Relaxed structures: P-3m1 HfSe2(0001) on R-3m MgAl2Se4(0001)

1 cell of HfSe2(0001) on 1 of MgAl2Se4(0001), with [1-210] along [1-210]; the film is strained by +3.2% and +3.2% in the plane and −2.1% along its normal. The learned potential PET-MAD placed the film on the substrate, for up to three pairs of terminations. DFT then relaxed up to 6 Å on each side of the interface, with the rest of the substrate held and the rest of the film rigid, and the same atoms of each slab alone.

The strained slab of P-3m1 HfSe2(0001) alone (4 Hf and 8 Se atoms), relaxed in r2SCAN+rVV10:
12
Lattice="3.8742 0 0 -1.9371 3.3551 0 0 0 34.56" pbc="T T F"
Se 0.018 2.26 6.639
Hf 1.954 1.141 8.145
Se 0.017 0.024 9.651
Se 0.026 2.267 12.755
Hf 1.962 1.149 14.254
Se 0.026 0.031 15.753
Se 0.026 2.267 18.815
Hf 1.962 1.149 20.315
Se 0.026 0.031 21.814
Se 0.026 2.262 24.912
Hf 1.968 1.137 26.408
Se 0.029 0.027 27.905
